Relaxed point defects in RbSn (I41/acd)

Each is one defect in a periodic cell, named by the atoms that it adds and removes. Nearby atoms may have rearranged, and its site needn't be the most stable one. Unless it was free, the lattice is the bulk crystal's, which may come from another functional.

One Sn vacancy (Rb32Sn31, charge -2), relaxed in r2SCAN:
63
Lattice="-11.831 0 0 0 -11.831 0 0 0 19.3777" pbc="T T T"
Sn -6.686 -10.152 1.379
Sn -5.193 -7.609 1.396
Sn -11.05 -4.187 1.387
Sn -0.695 -1.614 1.375
Rb -10.441 -10.228 2.366
Rb -1.475 -7.374 2.379
Rb -7.327 -4.409 2.399
Rb -4.463 -1.514 2.37
Sn -4.656 -9.625 3.498
Sn -7.226 -8.13 3.481
Sn -1.25 -3.641 3.459
Sn -10.515 -2.168 3.491
Rb -7.585 -11.821 4.834
Rb -1.664 -11.807 4.839
Rb -10.185 -5.929 4.822
Rb -4.246 -5.926 4.828
Sn -10.566 -9.624 6.225
Sn -1.298 -8.116 6.211
Sn -7.194 -3.716 6.206
Sn -4.639 -2.204 6.191
Rb -4.488 -10.31 7.285
Rb -7.361 -7.442 7.271
Rb -1.418 -4.381 7.268
Rb -10.402 -1.524 7.272
Sn -0.765 -10.148 8.309
Sn -11.092 -7.598 8.322
Sn -5.151 -4.229 8.294
Sn -6.672 -1.682 8.288
Rb -8.868 -10.525 9.714
Rb -2.956 -7.214 9.714
Rb -8.878 -4.641 9.701
Rb -2.96 -1.291 9.696
Sn -6.69 -7.605 11.023
Sn -0.75 -4.259 11.011
Sn -11.111 -1.672 10.994
Sn -5.121 -10.137 11.054
Rb -1.428 -10.294 12.169
Rb -10.421 -7.473 12.224
Rb -4.491 -4.422 12.162
Rb -7.356 -1.521 12.153
Sn -7.171 -9.628 13.122
Sn -10.55 -3.711 13.095
Sn -1.282 -2.23 13.099
Sn -4.615 -8.127 13.164
Rb -10.225 -11.784 14.52
Rb -4.188 -11.785 14.602
Rb -7.626 -6.011 14.614
Rb -1.63 -5.994 14.558
Sn -1.304 -9.595 15.882
Sn -4.661 -3.711 15.914
Sn -7.244 -2.185 15.938
Sn -10.513 -8.247 16.029
Rb -7.301 -10.244 16.889
Rb -4.398 -7.451 16.921
Rb -10.48 -4.528 16.903
Rb -1.422 -1.575 16.907
Sn -0.764 -7.607 18.038
Sn -6.675 -4.263 17.994
Sn -5.179 -1.683 17.999
Rb -2.922 -10.496 19.31
Rb -8.931 -7.204 19.338
Rb -2.914 -4.628 19.312
Rb -8.815 -1.355 19.355

One Sn vacancy (Rb32Sn31, charge -1, atomic moments summing to 0.4 μB), relaxed in r2SCAN:
63
Lattice="-11.831 0 0 0 -11.831 0 0 0 19.3777" pbc="T T T"
Sn -6.714 -10.136 1.358
Sn -5.203 -7.597 1.375
Sn -11.051 -4.19 1.391
Sn -0.685 -1.613 1.356
Rb -10.457 -10.22 2.385
Rb -1.489 -7.357 2.393
Rb -7.32 -4.393 2.408
Rb -4.461 -1.513 2.373
Sn -1.256 -3.625 3.45
Sn -4.681 -9.633 3.459
Sn -7.232 -8.115 3.467
Sn -10.517 -2.159 3.483
Rb -7.588 -11.824 4.827
Rb -1.665 -11.802 4.835
Rb -10.184 -5.916 4.824
Rb -4.257 -5.922 4.826
Sn -10.56 -9.625 6.23
Sn -1.285 -8.11 6.224
Sn -7.201 -3.717 6.208
Sn -4.651 -2.214 6.191
Rb -4.491 -10.307 7.273
Rb -7.359 -7.446 7.268
Rb -1.428 -4.376 7.252
Rb -10.404 -1.523 7.265
Sn -0.759 -10.145 8.315
Sn -11.09 -7.597 8.326
Sn -5.161 -4.238 8.295
Sn -6.676 -1.685 8.29
Rb -8.873 -10.534 9.703
Rb -2.958 -7.212 9.706
Rb -8.877 -4.642 9.696
Rb -2.962 -1.297 9.688
Sn -6.678 -7.61 11.048
Sn -0.748 -4.258 11.014
Sn -11.091 -1.69 11.016
Sn -5.13 -10.151 11.056
Rb -4.487 -4.414 12.14
Rb -7.343 -1.536 12.138
Rb -1.425 -10.297 12.164
Rb -10.413 -7.476 12.208
Sn -7.176 -9.645 13.131
Sn -10.558 -3.722 13.111
Sn -1.284 -2.226 13.1
Sn -4.631 -8.134 13.158
Rb -10.193 -11.824 14.489
Rb -4.2 -11.803 14.576
Rb -7.613 -5.994 14.601
Rb -1.63 -5.975 14.567
Sn -4.675 -3.7 15.892
Sn -7.252 -2.176 15.931
Sn -1.218 -9.655 15.96
Sn -10.524 -8.295 16.046
Rb -7.302 -10.255 16.891
Rb -4.382 -7.431 16.95
Rb -10.466 -4.519 16.92
Rb -1.434 -1.596 16.901
Sn -6.673 -4.239 17.989
Sn -5.179 -1.678 17.989
Sn -0.757 -7.573 18.06
Rb -2.917 -10.491 19.339
Rb -2.919 -4.612 19.319
Rb -8.932 -7.19 19.353
Rb -8.819 -1.352 19.37

One interstitial Sn atom (Rb32Sn33, charge +2), relaxed in r2SCAN:
65
Lattice="-11.831 0 0 0 -11.831 0 0 0 19.3777" pbc="T T T"
Sn -5.965 -8.916 0.279
Sn -11.087 -4.252 1.455
Sn -0.81 -1.745 1.456
Sn -5.08 -6.763 1.821
Sn -6.784 -11.043 1.897
Rb -10.56 -10.402 2.425
Rb -1.336 -7.417 2.389
Rb -4.395 -1.995 2.526
Rb -7.515 -4.073 2.578
Sn -4.56 -9.515 3.036
Sn -7.295 -8.268 3.049
Sn -1.288 -3.792 3.539
Sn -10.623 -2.22 3.549
Rb -10.221 -5.946 4.928
Rb -1.711 -0.108 4.919
Rb -4.135 -5.821 5.165
Rb -7.795 -0.238 5.178
Sn -10.582 -9.679 6.217
Sn -1.33 -8.21 6.178
Sn -7.222 -3.821 6.337
Sn -4.717 -2.234 6.314
Rb -4.511 -10.393 7.369
Rb -7.432 -7.48 7.401
Rb -1.41 -4.416 7.385
Rb -10.511 -1.623 7.399
Sn -0.777 -10.227 8.293
Sn -11.183 -7.658 8.313
Sn -5.182 -4.267 8.426
Sn -6.741 -1.766 8.421
Rb -8.938 -10.595 9.748
Rb -2.991 -7.254 9.729
Rb -8.932 -4.66 9.776
Rb -2.996 -1.359 9.759
Sn -5.21 -10.197 11.056
Sn -6.719 -7.633 11.076
Sn -0.782 -4.275 11.085
Sn -11.129 -1.717 11.089
Rb -1.477 -10.337 12.084
Rb -10.448 -7.488 12.108
Rb -4.519 -4.417 12.197
Rb -7.388 -1.589 12.2
Sn -7.23 -9.672 13.14
Sn -4.676 -8.173 13.131
Sn -10.595 -3.742 13.173
Sn -1.329 -2.242 13.158
Rb -1.667 -5.949 14.479
Rb -10.237 -0.038 14.472
Rb -7.593 -5.978 14.571
Rb -4.3 -0.022 14.563
Sn -1.273 -9.688 15.86
Sn -10.602 -8.136 15.875
Sn -4.646 -3.697 16.055
Sn -7.241 -2.318 16.062
Rb -7.493 -10.424 16.718
Rb -4.409 -7.432 16.712
Rb -10.435 -4.402 16.881
Rb -1.435 -1.579 16.872
Sn -11.063 -10.158 17.97
Sn -0.836 -7.663 17.953
Sn -6.588 -4.331 18.191
Sn -5.272 -1.657 18.159
Rb -2.738 -10.772 19.243
Rb -9.156 -7.047 19.249
Rb -2.752 -4.56 19.242
Rb -9.103 -1.423 19.283

One interstitial Sn atom (Rb32Sn33, charge -2), relaxed in r2SCAN:
65
Lattice="-11.831 0 0 0 -11.831 0 0 0 19.3777" pbc="T T T"
Rb -3.033 -10.538 0.095
Sn -6.734 -8.982 0.571
Sn -6.541 -11.755 1.425
Sn -11.042 -4.169 1.409
Sn -0.753 -1.661 1.509
Sn -4.604 -7.341 1.723
Rb -9.895 -10.3 2.299
Rb -7.233 -4.015 2.256
Rb -1.094 -7.492 2.404
Rb -4.198 -1.994 2.839
Sn -4.949 -9.872 3.35
Sn -7.071 -7.761 3.254
Sn -10.432 -2.148 3.457
Sn -1.121 -3.762 3.586
Rb -1.553 -11.74 4.79
Rb -9.995 -5.85 4.82
Rb -7.518 -0.159 4.938
Rb -4.088 -5.916 4.975
Sn -10.478 -9.655 6.21
Sn -1.197 -8.147 6.247
Sn -7.059 -3.75 6.242
Sn -4.526 -2.246 6.436
Rb -7.262 -7.537 7.101
Rb -10.336 -1.606 7.224
Rb -4.402 -10.394 7.26
Rb -1.344 -4.426 7.322
Sn -0.646 -10.183 8.334
Sn -10.985 -7.626 8.302
Sn -5.112 -4.373 8.378
Sn -6.607 -1.805 8.462
Rb -8.812 -10.659 9.681
Rb -2.906 -7.313 9.712
Rb -8.803 -4.714 9.672
Rb -2.906 -1.364 9.763
Sn -6.619 -7.736 10.947
Sn -5.125 -10.305 11.033
Sn -11.056 -1.764 10.992
Sn -0.749 -4.305 11.06
Rb -10.37 -7.515 12.069
Rb -4.478 -4.518 12.051
Rb -1.414 -10.369 12.153
Rb -7.301 -1.668 12.264
Sn -7.196 -9.727 13.056
Sn -4.661 -8.223 13.119
Sn -10.488 -3.792 13.056
Sn -1.207 -2.279 13.168
Rb -7.575 -6.027 14.526
Rb -1.837 -5.924 14.52
Rb -10.219 -0.058 14.543
Rb -4.285 -0.054 14.614
Sn -4.766 -3.849 15.642
Sn -10.704 -8.156 15.775
Sn -1.427 -9.658 15.885
Sn -7.101 -2.069 16.038
Rb -10.451 -4.292 16.728
Rb -7.5 -10.335 16.824
Rb -1.706 -1.534 17.038
Rb -4.66 -7.408 17.109
Sn -0.895 -7.56 17.865
Sn -11.188 -10.083 17.964
Sn -6.562 -4.159 17.976
Sn -5.302 -1.473 18.421
Rb -9.225 -6.784 19.088
Rb -9.218 -1.397 19.096
Rb -2.896 -4.525 19.313

One interstitial Sn atom (Rb32Sn33, charge -4), relaxed in r2SCAN:
65
Lattice="-11.831 0 0 0 -11.831 0 0 0 19.3777" pbc="T T T"
Rb -8.881 -7.264 0.016
Rb -2.894 -4.529 -0.001
Rb -8.943 -1.254 0.033
Sn -10.92 -4.488 1.374
Sn -0.744 -1.5 1.403
Sn -6.708 -10.052 1.51
Sn -5.222 -7.515 1.513
Rb -1.351 -7.366 2.193
Sn -1.872 -10.762 2.38
Rb -7.36 -4.415 2.42
Rb -4.408 -1.458 2.412
Rb -10.308 -10.237 2.647
Sn -1.175 -3.76 3.326
Sn -10.464 -2.28 3.331
Sn -4.432 -9.637 3.419
Sn -7.42 -7.978 3.482
Rb -7.476 -11.778 4.838
Rb -4.2 -5.991 4.804
Rb -10.213 -5.932 4.825
Rb -1.385 -0.487 5.323
Sn -1.154 -8.276 6.182
Sn -4.623 -2.276 6.244
Sn -7.195 -3.755 6.307
Sn -10.418 -9.674 6.439
Rb -4.378 -10.303 7.127
Rb -7.354 -7.456 7.247
Rb -1.371 -4.487 7.19
Rb -10.245 -1.573 7.272
Sn -5.103 -4.308 8.334
Sn -0.698 -10.173 8.431
Sn -11.074 -7.569 8.401
Sn -6.586 -1.729 8.386
Rb -8.835 -10.52 9.734
Rb -2.912 -7.249 9.668
Rb -8.877 -4.66 9.697
Rb -2.905 -1.305 9.664
Sn -5.138 -10.115 11.072
Sn -6.679 -7.577 11.085
Sn -0.745 -4.238 11.054
Sn -11.04 -1.65 11.062
Rb -1.422 -10.295 12.105
Rb -10.432 -7.474 12.105
Rb -4.46 -4.394 12.078
Rb -7.354 -1.498 12.134
Sn -10.539 -3.717 13.132
Sn -1.248 -2.178 13.138
Sn -7.195 -9.618 13.161
Sn -4.608 -8.079 13.15
Rb -10.206 -11.787 14.547
Rb -4.263 -11.777 14.545
Rb -7.624 -5.92 14.518
Rb -1.645 -5.879 14.475
Sn -1.296 -9.574 15.783
Sn -10.524 -8.122 15.812
Sn -4.684 -3.631 15.824
Sn -7.265 -2.152 15.876
Rb -4.531 -7.285 16.935
Rb -7.453 -10.252 17.025
Rb -10.417 -4.394 16.976
Rb -1.432 -1.418 17.084
Sn -0.801 -7.458 17.77
Sn -6.71 -4.244 17.902
Sn -11.244 -10.028 18.045
Sn -5.234 -1.673 17.969
Rb -3.474 -10.252 18.854

One interstitial Sn atom (Rb32Sn33, charge +1, atomic moments summing to 0.5 μB), relaxed in r2SCAN:
65
Lattice="-11.831 0 0 0 -11.831 0 0 0 19.3777" pbc="T T T"
Sn -6.186 -8.75 0.24
Sn -11.102 -4.225 1.435
Sn -0.817 -1.713 1.478
Sn -6.738 -10.981 1.848
Sn -4.796 -7.033 1.949
Rb -10.467 -10.423 2.397
Rb -1.208 -7.449 2.459
Rb -7.43 -4.269 2.454
Rb -4.427 -1.939 2.561
Sn -7.31 -8.217 3.075
Sn -4.688 -9.596 3.432
Sn -10.573 -2.217 3.526
Sn -1.261 -3.772 3.559
Rb -10.178 -5.895 4.929
Rb -1.683 -0.074 4.926
Rb -7.714 -0.191 5.122
Rb -4.101 -5.811 5.178
Sn -10.574 -9.657 6.209
Sn -1.307 -8.169 6.238
Sn -7.176 -3.795 6.301
Sn -4.671 -2.221 6.347
Rb -7.363 -7.507 7.27
Rb -4.469 -10.379 7.373
Rb -1.395 -4.396 7.393
Rb -10.471 -1.594 7.358
Sn -0.736 -10.191 8.33
Sn -11.104 -7.632 8.315
Sn -5.179 -4.267 8.432
Sn -6.731 -1.758 8.41
Rb -8.913 -10.59 9.721
Rb -2.973 -7.256 9.735
Rb -8.905 -4.682 9.738
Rb -2.985 -1.354 9.77
Sn -6.696 -7.654 11.019
Sn -5.191 -10.217 11.06
Sn -0.794 -4.29 11.091
Sn -11.129 -1.738 11.077
Rb -1.469 -10.353 12.118
Rb -10.431 -7.501 12.093
Rb -4.529 -4.428 12.188
Rb -7.398 -1.588 12.176
Sn -7.234 -9.666 13.114
Sn -4.684 -8.172 13.12
Sn -10.575 -3.773 13.142
Sn -1.305 -2.265 13.184
Rb -1.7 -5.964 14.485
Rb -10.248 -0.056 14.497
Rb -7.612 -5.996 14.563
Rb -4.327 -0.047 14.556
Sn -10.679 -8.17 15.849
Sn -1.361 -9.713 15.885
Sn -4.674 -3.72 15.977
Sn -7.252 -2.284 15.97
Rb -7.522 -10.413 16.729
Rb -4.474 -7.423 16.738
Rb -10.48 -4.37 16.848
Rb -1.509 -1.562 16.954
Sn -0.897 -7.664 17.94
Sn -11.135 -10.172 17.974
Sn -6.676 -4.321 18.058
Sn -5.272 -1.704 18.092
Rb -9.274 -7.015 19.204
Rb -2.848 -4.582 19.292
Rb -9.04 -1.424 19.293
Rb -2.913 -10.66 19.365

One interstitial Sn atom (Rb32Sn33, charge -1, atomic moments summing to 0.5 μB), relaxed in r2SCAN:
65
Lattice="-11.831 0 0 0 -11.831 0 0 0 19.3777" pbc="T T T"
Rb -3.006 -10.568 0.048
Rb -2.89 -4.596 0.004
Sn -6.654 -8.825 0.367
Sn -6.447 -11.493 1.426
Sn -11.049 -4.213 1.422
Sn -0.74 -1.686 1.497
Sn -4.551 -7.445 1.784
Rb -9.946 -10.349 2.253
Rb -7.235 -4.273 2.298
Rb -1.058 -7.53 2.451
Rb -4.255 -1.975 2.774
Sn -7.034 -7.993 3.231
Sn -4.781 -9.94 3.455
Sn -10.43 -2.188 3.463
Sn -1.128 -3.757 3.594
Rb -1.536 -11.761 4.813
Rb -9.992 -5.891 4.838
Rb -7.51 -0.168 4.932
Rb -4.083 -5.924 4.995
Sn -10.48 -9.631 6.195
Sn -7.052 -3.767 6.249
Sn -1.202 -8.126 6.262
Sn -4.518 -2.259 6.426
Rb -7.239 -7.538 7.141
Rb -10.349 -1.574 7.241
Rb -4.361 -10.397 7.277
Rb -1.342 -4.405 7.337
Sn -0.634 -10.154 8.341
Sn -10.973 -7.598 8.295
Sn -5.126 -4.339 8.421
Sn -6.628 -1.772 8.414
Rb -8.82 -10.592 9.668
Rb -2.91 -7.267 9.721
Rb -8.824 -4.682 9.672
Rb -2.924 -1.336 9.762
Sn -5.139 -10.207 11.039
Sn -6.645 -7.646 10.993
Sn -11.089 -1.738 11.018
Sn -0.763 -4.286 11.076
Rb -1.433 -10.343 12.133
Rb -10.381 -7.486 12.058
Rb -4.508 -4.428 12.146
Rb -7.35 -1.579 12.177
Sn -7.216 -9.673 13.069
Sn -4.676 -8.169 13.144
Sn -10.5 -3.775 13.07
Sn -1.225 -2.265 13.189
Rb -1.794 -5.951 14.491
Rb -10.238 -0.031 14.508
Rb -7.574 -5.985 14.577
Rb -4.324 -0.023 14.593
Sn -10.738 -8.166 15.752
Sn -1.445 -9.683 15.861
Sn -4.678 -3.725 15.874
Sn -7.186 -2.165 15.972
Rb -10.527 -4.296 16.746
Rb -7.549 -10.365 16.762
Rb -4.621 -7.412 17.001
Rb -1.601 -1.509 17.045
Sn -11.189 -10.111 17.93
Sn -0.932 -7.604 17.856
Sn -6.664 -4.244 17.982
Sn -5.274 -1.626 18.219
Rb -9.346 -6.848 19.054
Rb -9.102 -1.449 19.201

One interstitial Sn atom (Rb32Sn33, charge -3, atomic moments summing to 0.6 μB), relaxed in r2SCAN:
65
Lattice="-11.831 0 0 0 -11.831 0 0 0 19.3777" pbc="T T T"
Rb -8.894 -7.253 0.004
Rb -8.926 -1.249 0.038
Sn -10.957 -4.45 1.371
Sn -0.734 -1.537 1.383
Sn -6.703 -10.062 1.488
Sn -5.219 -7.529 1.495
Rb -1.354 -7.372 2.203
Sn -1.876 -10.772 2.371
Rb -7.354 -4.41 2.421
Rb -4.413 -1.465 2.412
Rb -10.31 -10.237 2.642
Sn -10.475 -2.276 3.349
Sn -4.461 -9.634 3.434
Sn -1.183 -3.752 3.354
Sn -7.381 -8.012 3.486
Rb -7.476 -11.795 4.84
Rb -4.197 -5.979 4.801
Rb -10.199 -5.943 4.842
Rb -1.378 -0.475 5.347
Sn -1.154 -8.269 6.207
Sn -4.614 -2.277 6.238
Sn -7.19 -3.759 6.296
Sn -10.426 -9.682 6.443
Rb -4.375 -10.322 7.135
Rb -7.341 -7.459 7.244
Rb -1.365 -4.482 7.188
Rb -10.242 -1.593 7.275
Sn -5.1 -4.313 8.319
Sn -0.696 -10.182 8.443
Sn -11.065 -7.571 8.406
Sn -6.582 -1.737 8.377
Rb -8.827 -10.535 9.738
Rb -2.911 -7.239 9.665
Rb -8.86 -4.659 9.692
Rb -2.914 -1.309 9.662
Sn -5.138 -10.114 11.047
Sn -6.674 -7.57 11.064
Sn -0.727 -4.203 11.05
Sn -11.045 -1.663 11.071
Rb -1.442 -10.313 12.105
Rb -10.412 -7.453 12.106
Rb -4.472 -4.381 12.073
Rb -7.339 -1.512 12.139
Sn -4.623 -8.086 13.142
Sn -7.162 -9.6 13.163
Sn -10.531 -3.713 13.152
Sn -1.245 -2.178 13.163
Rb -4.267 -11.786 14.546
Rb -7.625 -5.903 14.523
Rb -1.66 -5.871 14.472
Rb -10.2 -11.785 14.551
Sn -1.305 -9.57 15.77
Sn -10.527 -8.111 15.812
Sn -4.692 -3.627 15.832
Sn -7.27 -2.15 15.89
Rb -4.552 -7.281 16.93
Rb -7.449 -10.245 17.025
Rb -10.421 -4.386 16.98
Rb -1.453 -1.412 17.078
Sn -0.811 -7.467 17.77
Sn -6.716 -4.241 17.912
Sn -11.238 -10.029 18.02
Sn -5.237 -1.666 17.975
Rb -3.475 -10.242 18.824
Rb -2.913 -4.532 19.374

Rb in place of one Sn atom (Rb33Sn31, charge +1, atomic moments summing to 0.8 μB), loosely relaxed in r2SCAN:
64
Lattice="-11.831 0 0 0 -11.831 0 0 0 19.3777" pbc="T T T"
Rb -8.516 -1.539 0.273
Sn -6.891 -10.069 1.309
Sn -5.26 -7.588 1.319
Sn -11.05 -4.148 1.348
Sn -0.667 -1.541 1.298
Rb -1.544 -7.35 2.348
Rb -4.446 -1.512 2.401
Rb -7.284 -4.408 2.517
Rb -10.417 -10.161 2.935
Sn -4.776 -9.668 3.37
Sn -1.289 -3.575 3.364
Sn -7.246 -8.059 3.457
Sn -10.541 -2.146 3.466
Rb -1.703 -11.811 4.889
Rb -10.199 -5.866 4.864
Rb -4.256 -5.948 4.854
Rb -7.534 -0.034 4.893
Sn -1.202 -8.145 6.163
Sn -7.202 -3.717 6.221
Sn -4.642 -2.226 6.175
Sn -10.478 -9.647 6.429
Rb -1.432 -4.366 7.228
Rb -4.505 -10.293 7.27
Rb -7.372 -7.438 7.295
Rb -10.391 -1.531 7.29
Sn -5.145 -4.249 8.275
Sn -6.643 -1.693 8.296
Sn -0.794 -10.109 8.362
Sn -11.138 -7.548 8.369
Rb -8.849 -10.558 9.732
Rb -2.967 -7.209 9.678
Rb -8.858 -4.62 9.679
Rb -2.951 -1.292 9.662
Sn -6.657 -7.602 11.049
Sn -0.73 -4.248 10.99
Sn -11.071 -1.694 11.009
Sn -5.126 -10.144 11.057
Rb -4.469 -4.425 12.034
Rb -1.423 -10.281 12.13
Rb -10.386 -7.454 12.11
Rb -7.294 -1.581 12.107
Sn -7.192 -9.647 13.106
Sn -10.568 -3.723 13.112
Sn -1.293 -2.212 13.059
Sn -4.649 -8.135 13.176
Rb -10.16 -0.015 14.347
Rb -1.664 -5.934 14.441
Rb -7.615 -5.953 14.508
Rb -4.231 -0.004 14.454
Sn -4.779 -3.65 15.775
Sn -1.299 -9.664 15.953
Sn -10.571 -8.204 15.957
Sn -7.321 -2.134 15.986
Rb -7.11 -10.207 16.782
Rb -1.565 -1.731 16.762
Rb -4.428 -7.328 16.903
Rb -10.418 -4.423 16.896
Sn -0.779 -7.565 17.941
Sn -6.649 -4.248 17.963
Sn -5.157 -1.693 17.953
Rb -10.828 -10.761 18.655
Rb -3.227 -10.516 19.288
Rb -2.959 -4.566 19.34
Rb -8.86 -7.011 19.35

Rb in place of one Sn atom (Rb33Sn31, charge +3), relaxed in r2SCAN:
64
Lattice="-11.831 0 0 0 -11.831 0 0 0 19.3777" pbc="T T T"
Rb -8.843 -6.968 0.005
Rb -3.026 -4.538 0.032
Rb -8.476 -1.558 0.371
Sn -6.935 -10.041 1.288
Sn -5.27 -7.574 1.325
Sn -11.066 -4.176 1.34
Sn -0.656 -1.548 1.256
Rb -1.564 -7.363 2.405
Rb -4.457 -1.52 2.448
Rb -7.277 -4.399 2.569
Rb -10.406 -10.207 2.982
Sn -1.314 -3.567 3.339
Sn -4.81 -9.68 3.354
Sn -7.259 -8.05 3.454
Sn -10.556 -2.18 3.453
Rb -4.257 -5.955 4.869
Rb -10.183 -5.872 4.876
Rb -7.518 -0.041 4.93
Rb -1.694 -0.004 4.902
Sn -1.147 -8.179 6.17
Sn -7.187 -3.706 6.239
Sn -4.622 -2.233 6.19
Sn -10.422 -9.672 6.451
Rb -1.41 -4.382 7.204
Rb -4.483 -10.299 7.283
Rb -7.342 -7.437 7.288
Rb -10.366 -1.563 7.278
Sn -5.11 -4.283 8.258
Sn -6.602 -1.723 8.349
Sn -0.747 -10.154 8.359
Sn -11.104 -7.574 8.384
Rb -2.932 -1.309 9.625
Rb -8.804 -10.598 9.739
Rb -2.907 -7.232 9.666
Rb -8.818 -4.631 9.663
Sn -0.713 -4.249 10.995
Sn -11.021 -1.751 11.02
Sn -5.09 -10.182 11.146
Sn -6.526 -7.63 11.113
Rb -4.492 -4.394 11.948
Rb -1.373 -10.33 12.04
Rb -10.346 -7.449 12.031
Rb -7.292 -1.604 12.124
Sn -1.263 -2.201 13.074
Sn -7.155 -9.648 13.188
Sn -10.587 -3.772 13.183
Sn -4.587 -8.19 13.334
Rb -10.139 -0.042 14.303
Rb -1.879 -5.727 14.361
Rb -4.26 -0.126 14.414
Rb -7.623 -5.908 14.482
Sn -10.812 -8.13 15.807
Sn -4.847 -3.646 15.756
Sn -1.513 -9.596 15.86
Sn -7.368 -2.11 16.011
Rb -7.008 -10.272 16.83
Rb -1.652 -1.755 16.76
Rb -10.425 -4.322 16.949
Rb -4.612 -7.269 16.992
Sn -0.902 -7.556 17.805
Sn -6.693 -4.234 17.965
Sn -5.186 -1.701 17.961
Rb -10.834 -10.822 18.549
Rb -3.323 -10.55 19.329

Rb in place of one Sn atom (Rb33Sn31, charge -1), relaxed in r2SCAN:
64
Lattice="-11.831 0 0 0 -11.831 0 0 0 19.3777" pbc="T T T"
Rb -8.541 -1.504 0.226
Sn -0.671 -1.545 1.347
Sn -6.819 -10.108 1.385
Sn -5.252 -7.608 1.377
Sn -11.052 -4.141 1.354
Rb -1.516 -7.372 2.313
Rb -4.432 -1.504 2.38
Rb -7.3 -4.448 2.463
Rb -10.409 -10.162 2.839
Sn -4.707 -9.651 3.448
Sn -1.265 -3.591 3.406
Sn -7.228 -8.1 3.52
Sn -10.519 -2.146 3.487
Rb -10.216 -5.896 4.841
Rb -4.231 -5.949 4.841
Rb -1.692 -11.797 4.871
Rb -7.537 -0.023 4.887
Sn -1.242 -8.127 6.185
Sn -7.199 -3.725 6.21
Sn -4.643 -2.22 6.184
Sn -10.518 -9.635 6.386
Rb -1.428 -4.363 7.239
Rb -4.51 -10.291 7.288
Rb -7.388 -7.435 7.297
Rb -10.397 -1.525 7.281
Sn -5.151 -4.251 8.28
Sn -6.661 -1.702 8.298
Sn -0.809 -10.12 8.352
Sn -11.142 -7.568 8.386
Rb -8.866 -10.546 9.736
Rb -2.983 -7.203 9.703
Rb -8.876 -4.639 9.704
Rb -2.973 -1.291 9.679
Sn -5.13 -10.135 11.036
Sn -6.702 -7.608 11.008
Sn -0.733 -4.255 10.964
Sn -11.104 -1.668 10.972
Rb -1.45 -10.273 12.144
Rb -4.475 -4.445 12.101
Rb -10.418 -7.47 12.214
Rb -7.329 -1.56 12.166
Sn -1.308 -2.222 13.029
Sn -7.188 -9.64 13.09
Sn -10.574 -3.699 13.081
Sn -4.645 -8.129 13.152
Rb -10.224 -11.764 14.382
Rb -4.185 -11.785 14.54
Rb -1.598 -6.025 14.489
Rb -7.655 -6.011 14.564
Sn -4.793 -3.674 15.803
Sn -1.331 -9.614 15.857
Sn -10.507 -8.201 15.967
Sn -7.34 -2.131 16.012
Rb -7.137 -10.17 16.802
Rb -1.54 -1.825 16.753
Rb -4.389 -7.358 16.87
Rb -10.452 -4.512 16.874
Sn -0.8 -7.549 17.98
Sn -6.68 -4.278 17.973
Sn -5.164 -1.717 17.973
Rb -11.011 -10.768 18.538
Rb -3.172 -10.486 19.234
Rb -8.932 -7.114 19.345
Rb -2.95 -4.609 19.322

Rb in place of one Sn atom (Rb33Sn31, charge -3), relaxed in r2SCAN:
64
Lattice="-11.831 0 0 0 -11.831 0 0 0 19.3777" pbc="T T T"
Rb -8.585 -1.552 0.175
Sn -6.767 -10.081 1.328
Sn -5.157 -7.505 1.434
Sn -11.082 -4.181 1.42
Sn -0.672 -1.58 1.397
Rb -1.471 -7.388 2.335
Rb -4.487 -1.521 2.346
Rb -7.282 -4.396 2.482
Rb -10.321 -10.271 2.787
Sn -4.694 -9.615 3.448
Sn -1.367 -3.657 3.399
Sn -7.227 -8.085 3.451
Sn -10.535 -2.181 3.53
Rb -1.691 -11.809 4.839
Rb -10.219 -5.904 4.825
Rb -7.507 -0.04 4.846
Rb -4.24 -5.935 4.858
Sn -1.253 -8.12 6.203
Sn -4.63 -2.218 6.227
Sn -7.202 -3.715 6.261
Sn -10.525 -9.633 6.365
Rb -1.425 -4.356 7.205
Rb -4.497 -10.298 7.28
Rb -7.376 -7.429 7.255
Rb -10.391 -1.513 7.266
Sn -5.154 -4.234 8.33
Sn -6.658 -1.668 8.325
Sn -0.794 -10.119 8.355
Sn -11.116 -7.554 8.363
Rb -8.862 -10.523 9.718
Rb -2.966 -7.19 9.713
Rb -8.879 -4.633 9.69
Rb -2.959 -1.273 9.677
Sn -0.733 -4.232 10.949
Sn -5.114 -10.12 11.045
Sn -6.697 -7.6 11.003
Sn -11.099 -1.624 10.963
Rb -4.472 -4.436 12.124
Rb -7.336 -1.53 12.145
Rb -1.418 -10.245 12.164
Rb -10.426 -7.442 12.189
Sn -10.557 -3.678 13.049
Sn -1.289 -2.203 13.023
Sn -7.204 -9.638 13.072
Sn -4.636 -8.123 13.171
Rb -10.211 -11.77 14.442
Rb -4.172 -11.786 14.542
Rb -1.611 -5.969 14.495
Rb -7.65 -6.009 14.571
Sn -1.367 -9.552 15.831
Sn -4.656 -3.727 15.812
Sn -10.552 -8.144 15.922
Sn -7.283 -2.175 15.918
Rb -7.183 -10.231 16.814
Rb -1.505 -1.805 16.784
Rb -4.39 -7.372 16.909
Rb -10.445 -4.443 16.896
Sn -6.642 -4.277 17.912
Sn -5.154 -1.716 17.908
Sn -0.806 -7.501 17.976
Rb -11.036 -10.766 18.514
Rb -3.171 -10.465 19.267
Rb -8.909 -7.117 19.336
Rb -2.953 -4.607 19.346
